Relaxed structures from a DFT study of these cases:
- Mo(CO)6 adsorbed on a full inhibitor layer of butanoic acid (bound by nPrCOOH → C4H7O* + O* + ½ H2; 3.9 per nm²) on bare Mo(110)
- the reaction [O]* + Mo(CO)6 → [O]Mo(CO)5* + CO at a full inhibitor layer of butanoic acid (bound by nPrCOOH → C4H7O* + O* + ½ H2; 3.9 per nm²) on bare Mo(110)
- the reaction Mo(CO)6 → Mo(CO)5* + CO* at a full inhibitor layer of butanoic acid (bound by nPrCOOH → C4H7O* + O* + ½ H2; 3.9 per nm²) on bare Mo(110)
- Mo(CO)6 adsorbed on a full inhibitor layer of butanoic acid (bound by nPrCOOH → C4H7O* + O* + ½ H2; 3.9 per nm²), less one molecule per cell, on bare Mo(110)
- the reaction Mo(CO)6 → Mo(CO)5* + CO* at a full inhibitor layer of butanoic acid (bound by nPrCOOH → C4H7O* + O* + ½ H2; 3.9 per nm²), less one molecule per cell, on bare Mo(110)
- the reaction [O]* + Mo(CO)6 → [O]Mo(CO)5* + CO at a full inhibitor layer of butanoic acid (bound by nPrCOOH → C4H7O* + O* + ½ H2; 3.9 per nm²), less one molecule per cell, on bare Mo(110)

They can include metastable forms and reference structures, such as a clean host or a free molecule. Learned potentials proposed many of the starting structures, and made any amorphous part.

A slab (C30H42Mo89O18), relaxed in r2SCAN+rVV10 with the first 44 atoms held:
179
Lattice="12.9631 0 0 -6.1003 11.8623 0 0 0 30" pbc="T T F"
Mo 6.482 0 6
Mo 9.15 0.539 6
Mo 11.819 1.078 6
Mo 1.525 1.618 6
Mo 4.194 2.157 6
Mo 6.863 2.696 6
Mo 9.532 3.235 6
Mo -0.762 3.774 6
Mo 1.906 4.314 6
Mo 4.575 4.853 6
Mo 7.244 5.392 6
Mo -3.05 5.931 6
Mo -0.381 6.47 6
Mo 2.288 7.01 6
Mo 4.957 7.549 6
Mo 7.625 8.088 6
Mo -2.669 8.627 6
Mo 0 9.166 6
Mo 2.669 9.706 6
Mo 5.338 10.245 6
Mo -4.957 10.784 6
Mo -2.288 11.323 6
Mo 0 0 8.223
Mo 2.669 0.539 8.223
Mo 5.338 1.078 8.223
Mo 8.007 1.618 8.223
Mo 10.676 2.157 8.223
Mo 0.381 2.696 8.223
Mo 3.05 3.235 8.223
Mo 5.719 3.774 8.223
Mo 8.388 4.314 8.223
Mo -1.906 4.853 8.223
Mo 0.763 5.392 8.223
Mo 3.431 5.931 8.223
Mo 6.1 6.47 8.223
Mo 8.769 7.01 8.223
Mo -1.525 7.549 8.223
Mo 1.144 8.088 8.223
Mo 3.813 8.627 8.223
Mo 6.482 9.166 8.223
Mo -3.813 9.706 8.223
Mo -1.144 10.245 8.223
Mo 1.525 10.784 8.223
Mo 4.194 11.323 8.223
Mo 1.541 1.615 10.442
Mo 4.186 2.125 10.374
Mo 1.891 4.311 10.438
Mo 4.587 4.837 10.448
Mo -3.03 5.927 10.442
Mo 2.321 6.986 10.421
Mo 9.139 0.581 10.462
Mo 11.814 1.108 10.47
Mo 6.849 2.699 10.497
Mo 9.512 3.247 10.49
Mo -0.753 3.749 10.474
Mo 7.266 5.427 10.471
Mo -0.361 6.478 10.468
Mo 4.98 7.585 10.45
Mo 7.631 8.112 10.46
Mo -2.673 8.581 10.46
Mo -0.01 9.145 10.476
Mo 2.661 9.691 10.471
Mo 5.32 10.315 10.461
Mo -4.959 10.775 10.493
Mo -2.284 11.295 10.451
Mo 0.403 11.848 10.46
Mo 5.685 3.804 12.544
Mo 2.544 0.519 12.594
Mo 5.16 1.114 12.615
Mo 3.099 3.188 12.618
Mo -1.854 4.832 12.636
Mo 0.851 5.406 12.614
Mo 3.402 5.985 12.63
Mo 6.169 6.518 12.644
Mo 3.826 8.637 12.574
Mo -1.144 10.221 12.598
Mo 1.51 10.83 12.619
Mo 0.037 0.191 12.712
Mo 0.433 2.789 12.73
Mo 8.406 4.292 12.746
Mo 8.808 7.006 12.698
Mo 6.414 9.225 12.729
Mo -3.714 9.63 12.658
Mo 4.146 11.31 12.678
Mo 7.89 1.564 12.751
Mo 10.582 2.149 12.811
Mo -1.493 7.465 12.773
Mo 1.106 8.091 12.754
O -1.131 3.341 13.847
O 6.696 4.958 13.786
O 2.802 7.51 13.843
O 11.45 0.608 13.942
O 4.628 2.649 13.858
O 4.814 9.793 13.867
C 2.428 4.531 14.123
C -4.446 11.1 14.112
O -0.192 11.377 14.088
O 9.401 5.595 14.16
C 7.241 7.893 14.176
O 7.219 10.627 14.195
C 6.682 0.629 14.267
C 9.225 2.418 14.342
O 1.083 4.221 14.301
C -2.285 6.182 14.304
O 8.56 8.327 14.288
O -1.35 8.992 14.31
O 8.103 3.01 14.461
C -0.08 8.542 14.465
H 4.24 5.015 15.134
H 3.227 0.09 15.267
H 5.615 7.058 15.278
C 3.183 4.851 15.39
C -3.82 11.424 15.443
C 6.637 7.416 15.472
H 6.351 2.219 15.634
C 6.569 1.15 15.685
C -1.861 6.017 15.729
Mo 10.524 1.296 15.794
H 2.817 5.78 15.834
H -0.809 6.278 15.836
H 7.199 6.552 15.847
C 3.217 11.53 15.767
H 1.213 1.352 15.904
H 3.346 2.775 15.933
C 0.271 8.601 15.932
H -3.534 10.471 15.917
H -1.943 4.946 15.954
H 2.309 7.929 15.958
O 2.632 10.565 16.007
H 7.564 1.098 16.128
H 6.026 9.375 16.129
H 0.514 9.657 16.104
C 1.366 0.367 16.357
C -1.025 2.645 16.432
C 3.109 3.721 16.426
H 1.134 6.69 16.364
H -0.653 11.284 16.395
H -5.709 11.737 16.37
H 4.588 0.94 16.47
C 1.384 7.747 16.505
H -2.694 7.851 16.519
H -0.661 8.436 16.487
C 6.563 8.516 16.538
C 5.567 0.482 16.624
H 9.192 6.475 16.593
C -2.731 6.779 16.735
H 2.084 3.649 16.794
H 7.58 8.852 16.766
O -0.297 3.299 17.029
C 9.402 2.284 17.059
H 5.111 3.992 17.214
C 11.147 0.264 17.377
C 4.077 3.971 17.572
H 4.844 7.698 17.566
O 8.741 2.938 17.745
C 1.892 0.51 17.775
H 2.859 1.016 17.798
C 5.87 8.004 17.792
C 1.593 8.037 17.986
C 5.989 0.655 18.078
H 3.876 4.93 18.058
H 1.917 9.069 18.135
C -2.299 6.485 18.163
H 6.39 7.137 18.208
H -4.085 11.393 18.246
H 6.931 0.134 18.271
H 6.142 1.708 18.325
H 4.001 3.192 18.334
H -1.25 6.749 18.322
O 5.319 11.55 18.338
H 1.201 1.09 18.389
H -2.405 5.421 18.389
H 2.357 7.383 18.411
H 0.675 7.889 18.559
H 5.824 8.776 18.561
H 5.237 0.252 18.759
H -2.899 7.044 18.884
O 11.282 2.622 19.877
C 10.449 2.119 20.445

A slab (C29H42Mo89O17), relaxed in r2SCAN+rVV10 with the first 44 atoms held:
177
Lattice="12.9631 0 0 -6.1003 11.8623 0 0 0 30" pbc="T T F"
Mo 6.482 0 6
Mo 9.15 0.539 6
Mo 11.819 1.078 6
Mo 1.525 1.618 6
Mo 4.194 2.157 6
Mo 6.863 2.696 6
Mo 9.532 3.235 6
Mo -0.762 3.774 6
Mo 1.906 4.314 6
Mo 4.575 4.853 6
Mo 7.244 5.392 6
Mo -3.05 5.931 6
Mo -0.381 6.47 6
Mo 2.288 7.01 6
Mo 4.957 7.549 6
Mo 7.625 8.088 6
Mo -2.669 8.627 6
Mo 0 9.166 6
Mo 2.669 9.706 6
Mo 5.338 10.245 6
Mo -4.957 10.784 6
Mo -2.288 11.323 6
Mo 0 0 8.223
Mo 2.669 0.539 8.223
Mo 5.338 1.078 8.223
Mo 8.007 1.618 8.223
Mo 10.676 2.157 8.223
Mo 0.381 2.696 8.223
Mo 3.05 3.235 8.223
Mo 5.719 3.774 8.223
Mo 8.388 4.314 8.223
Mo -1.906 4.853 8.223
Mo 0.763 5.392 8.223
Mo 3.431 5.931 8.223
Mo 6.1 6.47 8.223
Mo 8.769 7.01 8.223
Mo -1.525 7.549 8.223
Mo 1.144 8.088 8.223
Mo 3.813 8.627 8.223
Mo 6.482 9.166 8.223
Mo -3.813 9.706 8.223
Mo -1.144 10.245 8.223
Mo 1.525 10.784 8.223
Mo 4.194 11.323 8.223
Mo 1.54 1.615 10.443
Mo 4.186 2.125 10.375
Mo 1.891 4.311 10.438
Mo 4.586 4.837 10.448
Mo -3.03 5.927 10.441
Mo 2.32 6.986 10.42
Mo 9.138 0.581 10.462
Mo 11.814 1.108 10.469
Mo 6.849 2.698 10.497
Mo 9.512 3.247 10.491
Mo -0.754 3.749 10.474
Mo 7.266 5.427 10.472
Mo -0.361 6.477 10.468
Mo 4.979 7.584 10.45
Mo 7.631 8.112 10.461
Mo -2.673 8.58 10.46
Mo -0.01 9.145 10.475
Mo 2.661 9.69 10.471
Mo 5.319 10.315 10.461
Mo -4.96 10.775 10.493
Mo -2.284 11.296 10.451
Mo 0.403 11.847 10.459
Mo 5.683 3.805 12.545
Mo 2.543 0.519 12.593
Mo 5.161 1.115 12.615
Mo 3.097 3.189 12.62
Mo -1.858 4.834 12.637
Mo 0.851 5.404 12.613
Mo 3.403 5.985 12.63
Mo 6.168 6.518 12.644
Mo 3.826 8.637 12.574
Mo -1.145 10.221 12.597
Mo 1.511 10.83 12.618
Mo 0.035 0.192 12.712
Mo 0.43 2.792 12.732
Mo 8.406 4.291 12.747
Mo 8.81 7.006 12.699
Mo 6.414 9.226 12.729
Mo -3.714 9.63 12.658
Mo 4.145 11.31 12.677
Mo 7.892 1.564 12.751
Mo 10.582 2.15 12.81
Mo -1.494 7.465 12.771
Mo 1.106 8.092 12.753
O -1.134 3.343 13.848
O 6.696 4.958 13.787
O 2.801 7.51 13.843
O 11.447 0.609 13.942
O 4.627 2.648 13.859
O 4.814 9.793 13.867
C 2.424 4.531 14.124
C -4.449 11.1 14.109
O -0.193 11.375 14.087
O 9.4 5.592 14.163
C 7.24 7.893 14.176
O 7.217 10.628 14.194
C 6.683 0.626 14.266
C 9.225 2.415 14.347
O 1.079 4.221 14.305
C -2.289 6.185 14.303
O 8.559 8.328 14.288
O -1.349 8.992 14.309
O 8.104 3.011 14.461
C -0.078 8.544 14.465
H 4.235 5.026 15.131
H 3.223 0.112 15.25
H 5.61 7.067 15.279
C 3.179 4.858 15.389
C -3.818 11.434 15.434
C 6.634 7.42 15.473
H 6.375 2.214 15.642
C 6.572 1.142 15.687
C -1.867 6.038 15.731
Mo 10.523 1.298 15.796
H 2.809 5.787 15.83
H -0.815 6.299 15.835
H 7.192 6.553 15.847
C 3.229 11.524 15.776
H 1.203 1.353 15.903
H 3.343 2.782 15.935
C 0.276 8.613 15.931
H -3.515 10.486 15.908
H -1.951 4.971 15.971
H 2.31 7.931 15.961
O 2.655 10.553 16.02
H 7.565 1.068 16.134
H 6.032 9.382 16.129
H 0.526 9.669 16.094
C 1.367 0.368 16.355
C -1.033 2.653 16.433
C 3.112 3.731 16.428
H 1.129 6.699 16.371
H -0.684 11.292 16.381
H -5.704 11.73 16.373
H 4.584 0.963 16.459
C 1.385 7.755 16.508
H -2.697 7.885 16.49
H -0.656 8.458 16.489
C 6.566 8.52 16.538
C 5.554 0.486 16.616
H 9.186 6.513 16.584
C -2.738 6.817 16.723
H 2.09 3.661 16.805
H 7.585 8.853 16.764
O -0.308 3.306 17.038
C 9.4 2.275 17.071
H 5.122 3.998 17.198
C 11.151 0.277 17.386
C 4.091 3.982 17.565
H 4.844 7.712 17.57
C 1.9 0.514 17.77
H 2.862 1.03 17.788
O 8.738 2.918 17.765
C 5.872 8.013 17.794
H 3.898 4.945 18.046
C 1.595 8.05 17.988
C 5.971 0.643 18.073
H 1.921 9.081 18.134
C -2.309 6.547 18.158
H 6.389 7.144 18.21
H -4.065 11.398 18.239
H 6.903 0.104 18.267
H 6.141 1.691 18.328
H 4.019 3.209 18.332
H -1.261 6.812 18.315
H 1.207 1.086 18.389
H -2.419 5.488 18.402
H 2.357 7.395 18.415
O 5.321 11.569 18.35
H 0.676 7.907 18.562
H 5.831 8.787 18.562
H 5.209 0.248 18.748
H -2.911 7.119 18.866

A slab (C26H35Mo89O16), relaxed in r2SCAN+rVV10 with the first 44 atoms held:
166
Lattice="12.9631 0 0 -6.1003 11.8623 0 0 0 27.5" pbc="T T F"
Mo 6.482 0 6
Mo 9.15 0.539 6
Mo 11.819 1.078 6
Mo 1.525 1.618 6
Mo 4.194 2.157 6
Mo 6.863 2.696 6
Mo 9.532 3.235 6
Mo -0.762 3.774 6
Mo 1.906 4.314 6
Mo 4.575 4.853 6
Mo 7.244 5.392 6
Mo -3.05 5.931 6
Mo -0.381 6.47 6
Mo 2.288 7.01 6
Mo 4.957 7.549 6
Mo 7.625 8.088 6
Mo -2.669 8.627 6
Mo 0 9.166 6
Mo 2.669 9.706 6
Mo 5.338 10.245 6
Mo -4.957 10.784 6
Mo -2.288 11.323 6
Mo 0 0 8.223
Mo 2.669 0.539 8.223
Mo 5.338 1.078 8.223
Mo 8.007 1.618 8.223
Mo 10.676 2.157 8.223
Mo 0.381 2.696 8.223
Mo 3.05 3.235 8.223
Mo 5.719 3.774 8.223
Mo 8.388 4.314 8.223
Mo -1.906 4.853 8.223
Mo 0.763 5.392 8.223
Mo 3.431 5.931 8.223
Mo 6.1 6.47 8.223
Mo 8.769 7.01 8.223
Mo -1.525 7.549 8.223
Mo 1.144 8.088 8.223
Mo 3.813 8.627 8.223
Mo 6.482 9.166 8.223
Mo -3.813 9.706 8.223
Mo -1.144 10.245 8.223
Mo 1.525 10.784 8.223
Mo 4.194 11.323 8.223
Mo 6.468 0.004 10.434
Mo 9.118 0.556 10.418
Mo 4.18 2.17 10.381
Mo 6.854 2.697 10.448
Mo 9.538 3.257 10.43
Mo -0.757 3.773 10.447
Mo -3.018 5.932 10.446
Mo -0.374 6.498 10.432
Mo 2.324 6.987 10.411
Mo 2.675 9.655 10.414
Mo 11.802 1.108 10.484
Mo 1.537 1.621 10.48
Mo 1.916 4.31 10.466
Mo 4.601 4.851 10.457
Mo 7.282 5.412 10.488
Mo 4.991 7.557 10.494
Mo 7.622 8.09 10.498
Mo -2.663 8.611 10.487
Mo -0.016 9.17 10.464
Mo 5.322 10.289 10.467
Mo -4.974 10.77 10.512
Mo -2.297 11.323 10.482
Mo 2.621 0.563 12.562
Mo 5.291 1.123 12.599
Mo 7.985 1.625 12.586
Mo 10.657 2.126 12.637
Mo 5.638 3.723 12.567
Mo 8.377 4.282 12.635
Mo 0.753 5.441 12.554
Mo 3.811 8.589 12.588
Mo 1.558 10.802 12.589
Mo 4.1 11.3 12.636
Mo 0.395 2.779 12.748
Mo 3.089 3.301 12.661
Mo -1.856 4.817 12.678
Mo 3.455 5.95 12.662
Mo 8.83 7.048 12.684
Mo 1.134 8.128 12.693
Mo -3.734 9.679 12.679
Mo -1.13 10.302 12.722
Mo -0.004 0.186 12.774
Mo 6.132 6.479 12.815
Mo -1.464 7.478 12.751
Mo 6.405 9.219 12.768
O 11.291 0.629 13.845
O 6.815 4.752 13.79
O 4.78 9.809 13.834
O -1.239 3.269 13.907
O 2.724 7.426 13.851
C 6.929 0.228 14.083
C 1.641 4.336 14.136
O 9.474 5.418 14.086
C 7.234 7.848 14.134
C -4.479 11.152 14.11
O 1.829 2.999 14.342
C -2.426 6.307 14.286
O 8.529 8.299 14.306
C -0.035 8.762 14.341
O -1.378 8.965 14.33
O 7.2 10.649 14.26
O -0.531 11.791 14.278
H 8.166 1.962 14.644
H 3.056 0.529 15.12
C 7.58 1.097 15.125
H 0.496 5.727 15.319
C 1.436 5.159 15.408
H 3.115 11.589 15.391
C -3.847 11.672 15.378
H 2.216 5.92 15.488
H 1.594 9.263 15.628
H 6.815 1.626 15.706
O 4.38 4.492 15.724
C 4.913 5.516 15.688
C 0.584 8.859 15.721
C -2.252 6.529 15.759
H 0.801 1.31 15.886
H -1.403 7.186 15.94
H -3.314 10.835 15.853
C 8.607 0.39 16.014
H 10.093 1.96 16.059
H -3.142 7.076 16.099
Mo 6.125 7.097 16.08
H 0.735 7.829 16.079
C 4.633 8.515 16.174
H 10.133 4.507 16.257
C 1.281 0.449 16.363
H -1.121 4.806 16.38
C 7.361 5.507 16.392
O 3.8 9.23 16.502
H -0.294 10.685 16.459
C -2.098 5.245 16.58
H -5.615 11.597 16.589
H 0.542 3.648 16.671
H 2.289 3.676 16.695
C 1.408 4.316 16.681
O 7.842 4.517 16.716
H 1.964 11.606 16.711
C 9.507 1.36 16.762
H -1.241 9.259 16.806
C -0.216 9.638 16.765
C 7.488 8.416 16.87
H 10.211 0.817 17.396
H 2.825 1.547 17.422
H 8.93 2.04 17.392
O 8.254 9.095 17.379
C 1.996 0.869 17.639
C 1.397 5.214 17.908
H 0.542 5.893 17.898
H 2.304 5.824 17.951
C 5.551 6.81 17.951
C -2.267 5.529 18.066
C 0.433 9.522 18.138
H 1.465 9.879 18.125
H -3.695 11.86 18.158
H 1.317 1.379 18.325
H 9.677 5.857 18.285
H -1.592 6.32 18.404
H 0.457 8.481 18.471
H -2.066 4.639 18.665
H 1.345 4.629 18.828
H -0.115 10.098 18.885
O 5.223 6.639 19.041

A slab (C26H35Mo89O16), relaxed in r2SCAN+rVV10 with the first 44 atoms held:
166
Lattice="12.9631 0 0 -6.1003 11.8623 0 0 0 27.5" pbc="T T F"
Mo 6.482 0 6
Mo 9.15 0.539 6
Mo 11.819 1.078 6
Mo 1.525 1.618 6
Mo 4.194 2.157 6
Mo 6.863 2.696 6
Mo 9.532 3.235 6
Mo -0.762 3.774 6
Mo 1.906 4.314 6
Mo 4.575 4.853 6
Mo 7.244 5.392 6
Mo -3.05 5.931 6
Mo -0.381 6.47 6
Mo 2.288 7.01 6
Mo 4.957 7.549 6
Mo 7.625 8.088 6
Mo -2.669 8.627 6
Mo 0 9.166 6
Mo 2.669 9.706 6
Mo 5.338 10.245 6
Mo -4.957 10.784 6
Mo -2.288 11.323 6
Mo 0 0 8.223
Mo 2.669 0.539 8.223
Mo 5.338 1.078 8.223
Mo 8.007 1.618 8.223
Mo 10.676 2.157 8.223
Mo 0.381 2.696 8.223
Mo 3.05 3.235 8.223
Mo 5.719 3.774 8.223
Mo 8.388 4.314 8.223
Mo -1.906 4.853 8.223
Mo 0.763 5.392 8.223
Mo 3.431 5.931 8.223
Mo 6.1 6.47 8.223
Mo 8.769 7.01 8.223
Mo -1.525 7.549 8.223
Mo 1.144 8.088 8.223
Mo 3.813 8.627 8.223
Mo 6.482 9.166 8.223
Mo -3.813 9.706 8.223
Mo -1.144 10.245 8.223
Mo 1.525 10.784 8.223
Mo 4.194 11.323 8.223
Mo 6.469 0.003 10.439
Mo 9.11 0.555 10.416
Mo 4.182 2.169 10.384
Mo 9.534 3.253 10.417
Mo -0.749 3.75 10.438
Mo -3.015 5.927 10.428
Mo 2.328 6.99 10.417
Mo 2.67 9.659 10.414
Mo 11.791 1.094 10.463
Mo 1.542 1.615 10.457
Mo 6.853 2.71 10.458
Mo 1.924 4.313 10.476
Mo 4.601 4.857 10.499
Mo 7.283 5.414 10.491
Mo -0.365 6.482 10.453
Mo 4.999 7.559 10.505
Mo 7.63 8.093 10.504
Mo -2.654 8.617 10.475
Mo -0.014 9.175 10.464
Mo 5.327 10.293 10.463
Mo -4.972 10.773 10.51
Mo -2.293 11.33 10.48
Mo 2.63 0.585 12.588
Mo 5.279 1.152 12.608
Mo 7.987 1.635 12.581
Mo 10.631 2.13 12.619
Mo 0.374 2.758 12.638
Mo 5.653 3.753 12.587
Mo 8.396 4.303 12.646
Mo -1.879 4.854 12.636
Mo 0.786 5.429 12.554
Mo 3.818 8.638 12.568
Mo 1.554 10.802 12.598
Mo 4.103 11.308 12.64
Mo 3.062 3.275 12.671
Mo 8.88 7.047 12.697
Mo -1.491 7.549 12.713
Mo 1.155 8.086 12.69
Mo -3.732 9.688 12.676
Mo -1.127 10.313 12.721
Mo 0.007 0.21 12.761
Mo 3.395 5.983 12.751
Mo 6.187 6.513 12.826
Mo 6.412 9.233 12.797
O 11.301 0.656 13.832
O -1.207 3.287 13.81
O 6.857 4.773 13.8
O 4.801 9.84 13.849
O 2.784 7.577 13.896
C 6.928 0.247 14.078
O 1.473 3.799 14.1
O 9.524 5.45 14.12
C 7.27 7.87 14.148
C -4.466 11.16 14.104
C 2.275 4.922 14.259
C -2.319 6.292 14.258
O 8.57 8.313 14.304
C 0.084 8.849 14.342
O -1.27 8.974 14.333
O 7.212 10.685 14.277
O -0.533 11.816 14.275
H 8.158 1.992 14.625
H 3.126 0.549 15.018
C 7.575 1.128 15.113
C -3.808 11.741 15.331
H 3.114 11.628 15.417
H 1.656 9.535 15.614
H 6.805 1.662 15.684
C 2.215 5.388 15.691
C -1.94 6.429 15.701
C 0.695 9.029 15.715
H 1.026 1.552 15.789
H -0.66 4.712 15.839
H 1.311 6.011 15.78
H -1.111 7.129 15.789
O 5.058 4.192 15.947
C 5.352 5.303 15.871
H 3.046 6.066 15.89
H -3.294 10.922 15.854
C 8.604 0.447 16.02
H 10.094 2.012 16.012
Mo 6.27 7.107 16.136
H 0.966 8.024 16.073
H 10.634 4.366 16.212
H -2.788 6.88 16.236
C 4.64 8.368 16.191
C 1.356 0.626 16.275
H 0.458 0.023 16.432
H 2.847 3.474 16.444
C -1.54 5.104 16.356
C 7.744 5.766 16.548
O 3.779 9.053 16.507
H -0.334 10.758 16.493
C 9.499 1.445 16.735
H 1.153 3.809 16.702
C 2.146 4.263 16.724
H 1.962 11.687 16.738
C 7.469 8.619 16.813
H -1.168 9.252 16.782
C -0.177 9.712 16.768
O 8.403 4.925 16.966
H 8.918 2.155 17.327
O -4.793 9.386 17.292
H 10.195 0.932 17.4
H 2.969 1.466 17.468
C 2.031 0.922 17.606
C -1.255 5.295 17.837
H -0.486 6.057 17.995
C 5.787 6.898 18.042
C 2.467 4.772 18.121
C 0.461 9.604 18.148
H -3.841 11.856 18.134
H 1.388 1.525 18.249
H 3.494 5.137 18.18
H 1.468 10.026 18.161
H -0.904 4.369 18.296
H -2.153 5.615 18.37
H 1.808 5.597 18.404
H 0.547 8.558 18.455
H 2.35 3.984 18.866
H -0.134 10.124 18.9
O 5.525 6.807 19.16

A slab (C26H35Mo89O16), relaxed in r2SCAN+rVV10 with the first 44 atoms held:
166
Lattice="12.9631 0 0 -6.1003 11.8623 0 0 0 27.5" pbc="T T F"
Mo 6.482 0 6
Mo 9.15 0.539 6
Mo 11.819 1.078 6
Mo 1.525 1.618 6
Mo 4.194 2.157 6
Mo 6.863 2.696 6
Mo 9.532 3.235 6
Mo -0.762 3.774 6
Mo 1.906 4.314 6
Mo 4.575 4.853 6
Mo 7.244 5.392 6
Mo -3.05 5.931 6
Mo -0.381 6.47 6
Mo 2.288 7.01 6
Mo 4.957 7.549 6
Mo 7.625 8.088 6
Mo -2.669 8.627 6
Mo 0 9.166 6
Mo 2.669 9.706 6
Mo 5.338 10.245 6
Mo -4.957 10.784 6
Mo -2.288 11.323 6
Mo 0 0 8.223
Mo 2.669 0.539 8.223
Mo 5.338 1.078 8.223
Mo 8.007 1.618 8.223
Mo 10.676 2.157 8.223
Mo 0.381 2.696 8.223
Mo 3.05 3.235 8.223
Mo 5.719 3.774 8.223
Mo 8.388 4.314 8.223
Mo -1.906 4.853 8.223
Mo 0.763 5.392 8.223
Mo 3.431 5.931 8.223
Mo 6.1 6.47 8.223
Mo 8.769 7.01 8.223
Mo -1.525 7.549 8.223
Mo 1.144 8.088 8.223
Mo 3.813 8.627 8.223
Mo 6.482 9.166 8.223
Mo -3.813 9.706 8.223
Mo -1.144 10.245 8.223
Mo 1.525 10.784 8.223
Mo 4.194 11.323 8.223
Mo 6.47 0.009 10.441
Mo 9.145 0.525 10.422
Mo 4.192 2.198 10.406
Mo 6.888 2.682 10.421
Mo 9.558 3.239 10.417
Mo -0.762 3.786 10.446
Mo 2.284 7.013 10.366
Mo 2.668 9.657 10.415
Mo 11.817 1.093 10.485
Mo 1.538 1.652 10.471
Mo 1.907 4.336 10.482
Mo 4.605 4.843 10.489
Mo 7.281 5.389 10.505
Mo -3.035 5.946 10.464
Mo -0.388 6.509 10.452
Mo 4.96 7.517 10.494
Mo 7.611 8.062 10.492
Mo -2.671 8.632 10.49
Mo -0.04 9.197 10.457
Mo 5.361 10.248 10.494
Mo -4.955 10.787 10.474
Mo -2.29 11.358 10.463
Mo 2.645 0.639 12.566
Mo 5.327 1.112 12.595
Mo 8.009 1.616 12.573
Mo 10.673 2.092 12.631
Mo 8.427 4.268 12.599
Mo 0.743 5.439 12.604
Mo 3.785 8.587 12.589
Mo -3.823 9.81 12.601
Mo 1.571 10.792 12.613
Mo 0.015 0.176 12.724
Mo 0.373 2.786 12.723
Mo 5.686 3.713 12.654
Mo -1.854 4.844 12.675
Mo 3.363 6.011 12.678
Mo -1.548 7.567 12.715
Mo 1.119 8.106 12.66
Mo 6.472 9.151 12.658
Mo -1.133 10.31 12.721
Mo 4.124 11.271 12.658
Mo 3.085 3.279 12.759
Mo 8.78 7.193 12.811
Mo 6.09 6.449 12.928
O 6.988 4.651 13.819
O 4.883 9.748 13.784
O 11.349 0.575 13.858
O -1.276 3.27 13.887
O 2.666 7.54 13.894
C 6.953 0.232 14.094
O 9.532 5.388 14.07
O 7.584 10.403 14.067
C -4.389 11.39 14.146
C 1.474 4.231 14.162
O 4.441 3.999 14.327
C 4.524 5.375 14.274
C -2.497 6.399 14.265
C 0.109 8.86 14.345
O -1.243 8.97 14.34
O -0.507 11.814 14.29
O 1.75 2.931 14.404
H 8.174 1.992 14.613
C 7.117 7.329 14.617
O 8.237 7.832 14.812
C 7.604 1.126 15.113
H 0.912 6.078 15.139
C 1.288 5.076 15.403
H 3.155 11.639 15.401
H 2.849 0.65 15.541
H 1.684 9.546 15.609
C -4.022 11.731 15.559
H 6.838 1.656 15.688
C -2.272 6.7 15.731
C 0.728 9.032 15.712
H 0.374 1.149 15.847
H 2.286 5.249 15.827
H -1.198 6.642 15.941
Mo 5.52 6.562 15.853
H -2.538 7.75 15.885
C 8.652 0.459 16.009
H 10.115 2.055 15.968
H -0.65 4.377 16.037
C 4.373 8.273 15.993
H -3.564 10.845 16.022
H 1.011 8.023 16.052
C 0.871 0.332 16.381
C 0.37 4.399 16.425
C 6.55 4.87 16.352
H 8.849 5.87 16.419
O 3.828 9.19 16.418
H 7.01 11.376 16.439
H 0.679 3.357 16.528
H -0.315 10.74 16.515
C 9.559 1.463 16.704
H 10.207 4.799 16.653
C 9.898 5.848 16.714
H 2.027 11.701 16.741
O 7.034 3.937 16.815
H -1.114 9.216 16.82
C -0.133 9.696 16.784
C 6.606 7.596 17.19
H 10.29 0.948 17.329
H 8.989 2.15 17.332
C 4.368 5.898 17.372
H 2.001 1.604 17.725
H 0.216 6.155 17.7
C 1.282 0.782 17.774
C 0.439 5.088 17.779
O 7.263 8.234 17.884
C -2.932 6.373 18.137
H 1.531 10.044 18.145
H 1.432 4.992 18.216
H -3.292 7.401 18.203
C 0.534 9.598 18.151
H 0.419 1.126 18.347
O 3.808 5.513 18.298
H -4.353 11.827 18.331
H -0.28 4.649 18.473
H -1.898 6.358 18.481
H 0.652 8.555 18.454
H 9.439 5.772 18.831
H -0.057 10.103 18.916
